Relaxed surfaces of Nd2CuGa3 (Imm2)

Miller indices refer to the conventional cell with roughly a = 4.3 Å, b = 4.1 Å, c = 14.8 Å. A slab's termination, or an adsorbate's site, needn't be the most stable one. Unless it was free, the lattice is the bulk crystal's, which may come from another functional.

A (112) slab (5 Cu, 15 Ga and 10 Nd atoms), relaxed in PBEsol with the first 6 atoms held:
30
Lattice="5.8733 0 0 -0.1249 7.978 0 0 0 27.373" pbc="T T F"
Ga 4.467 1.753 13.217
Ga 0 5.873 13.269
Nd 1.531 2.978 13.701
Nd 2.937 6.916 13.681
Ga 4.467 4.079 14.137
Cu 0.125 0.139 14.156
Ga 0.055 0.018 7.91
Ga 3.948 3.823 8.047
Nd 2.84 1.056 8.252
Nd 1.171 5.159 8.281
Ga 4.165 6.26 8.557
Cu 5.675 2.277 8.711
Ga 1.49 2.87 10.387
Ga 2.806 6.956 10.503
Nd 0.003 0.06 11.004
Nd 4.39 4.08 11.037
Cu 2.982 1.245 11.378
Ga 1.431 5.163 11.417
Ga 1.641 0.639 15.961
Ga 3.04 4.786 16
Nd 4.585 1.888 16.362
Nd 0.098 5.822 16.389
Ga 1.649 2.975 16.885
Cu 2.933 6.973 17.067
Ga 4.596 7.644 18.684
Ga 0.273 3.591 18.865
Nd 1.693 0.807 19.113
Nd 3.222 4.705 19.066
Cu 0.368 5.963 19.178
Ga 4.448 1.967 19.566

A (110) slab (10 Cu, 30 Ga and 20 Nd atoms), relaxed in PBEsol:
60
Lattice="5.8733 0 0 0 14.8378 0 0 0 30.19" pbc="T T F"
Ga 3.107 13.624 7.791
Nd 0.035 14.814 7.891
Cu 2.917 1.139 8.091
Ga 4.538 2.506 9.212
Ga 1.487 12.371 9.168
Nd 1.684 3.704 9.258
Ga 4.777 4.962 9.29
Nd 4.358 11.267 9.274
Ga 1.227 9.928 9.619
Ga 3.12 6.314 10.548
Cu 0.272 1.333 10.556
Nd 0.133 7.378 10.639
Ga 0.126 13.743 10.698
Nd 3.08 0.054 10.803
Cu 3.001 8.727 10.759
Ga 4.745 9.907 12.017
Ga 1.684 4.983 12.089
Ga 1.675 2.478 12.163
Nd 4.618 3.725 12.214
Ga 4.643 12.406 12.211
Nd 1.738 11.292 12.262
Nd 3.224 7.488 13.538
Cu 0.341 8.74 13.521
Nd 0.28 0.049 13.622
Ga 0.297 6.333 13.599
Cu 3.184 1.318 13.652
Ga 3.222 13.753 13.702
Ga 4.697 5.001 15.025
Ga 4.712 2.463 15.108
Nd 1.76 3.782 15.063
Ga 1.786 9.882 15.082
Nd 4.738 11.201 15.127
Ga 1.801 12.42 15.165
Ga 3.276 6.334 16.488
Cu 3.314 8.737 16.538
Nd 0.344 7.467 16.568
Ga 0.327 13.752 16.591
Nd 3.274 0.069 16.652
Cu 0.284 1.321 16.669
Nd 4.76 3.873 17.928
Ga 1.855 4.987 17.979
Ga 4.823 9.897 18.027
Nd 1.879 11.144 17.976
Ga 4.814 12.402 18.101
Ga 1.753 2.488 18.173
Cu 3.497 1.308 19.431
Nd 3.417 7.473 19.387
Ga 0.499 6.324 19.492
Cu 0.352 8.752 19.634
Ga 3.378 13.733 19.642
Nd 0.492 14.796 19.551
Ga 5.27 2.509 20.571
Nd 2.139 3.848 20.916
Nd 4.813 11.123 20.932
Ga 1.721 12.381 20.9
Ga 5.01 4.952 21.022
Ga 1.96 9.924 20.978
Cu 3.58 8.558 22.099
Nd 0.589 7.395 22.299
Ga 3.391 6.205 22.399

A (103) slab (5 Cu, 15 Ga and 10 Nd atoms), relaxed in PBEsol with the first 12 atoms held:
30
Lattice="4.0638 0 0 2.0319 9.7723 0 0 0 30.8471" pbc="T T F"
Ga 4.064 5.141 12.572
Cu 4.064 7.398 13.429
Ga 4.064 3.242 14.2
Nd 2.032 9.758 14.198
Nd 2.032 5.521 15.039
Ga 2.032 2.218 15.078
Ga 4.064 7.901 15.791
Cu 2.032 0.385 16.649
Nd 4.064 2.746 17.418
Ga 4.064 6.002 17.419
Ga 2.032 4.978 18.297
Nd 2.032 8.281 18.258
Ga 2.032 7.712 8.007
Nd 2.032 4.322 8.152
Nd 2.032 0.04 8.599
Ga 4.064 6.54 8.711
Ga 4.064 2.33 9.238
Cu 4.064 4.603 10.229
Ga 4.064 0.461 10.927
Nd 2.032 6.994 11.082
Nd 2.032 2.747 11.808
Ga 4.064 9.263 11.873
Ga 2.031 0.918 18.987
Cu 2.032 3.163 19.854
Nd 4.063 5.558 20.665
Ga 4.063 8.835 20.65
Nd 4.063 1.355 21.344
Ga 2.031 7.811 21.437
Ga 2.031 3.553 22.222
Cu 2.032 5.833 22.779

A (114) slab (5 Cu, 15 Ga and 10 Nd atoms), relaxed in PBEsol with the first 11 atoms held:
30
Lattice="5.8733 0 0 2.6869 9.459 0 0 0 26.6054" pbc="T T F"
Cu 5.748 2.848 11.559
Nd 7.154 5.697 11.942
Ga 5.624 8.593 12.362
Ga 4.218 6.626 12.676
Nd 5.873 0.015 13.059
Ga 1.406 2.843 13.426
Cu 2.937 1.028 13.86
Nd 4.343 3.877 14.243
Ga 2.812 6.773 14.664
Ga 1.406 4.806 14.978
Nd 5.748 7.654 15.36
Ga 1.839 2.046 8.221
Ga 3.79 0.429 8.484
Nd 5.065 3.495 8.465
Ga 6.55 6.053 8.983
Cu 2.238 4.241 9.44
Nd 4.126 7.706 9.619
Ga 5.949 0.983 9.972
Ga 7.109 8.29 10.358
Ga 4.219 4.754 10.999
Nd 2.92 1.854 11.085
Ga 4.504 1.084 15.688
Cu 2.742 8.593 16.24
Nd 1.473 2.068 16.506
Ga 5.877 4.839 17.052
Ga 4.225 3.037 17.385
Nd 2.977 5.83 17.58
Ga 4.382 8.841 18.026
Cu 5.969 7.026 18.08
Nd 4.576 0.244 18.549
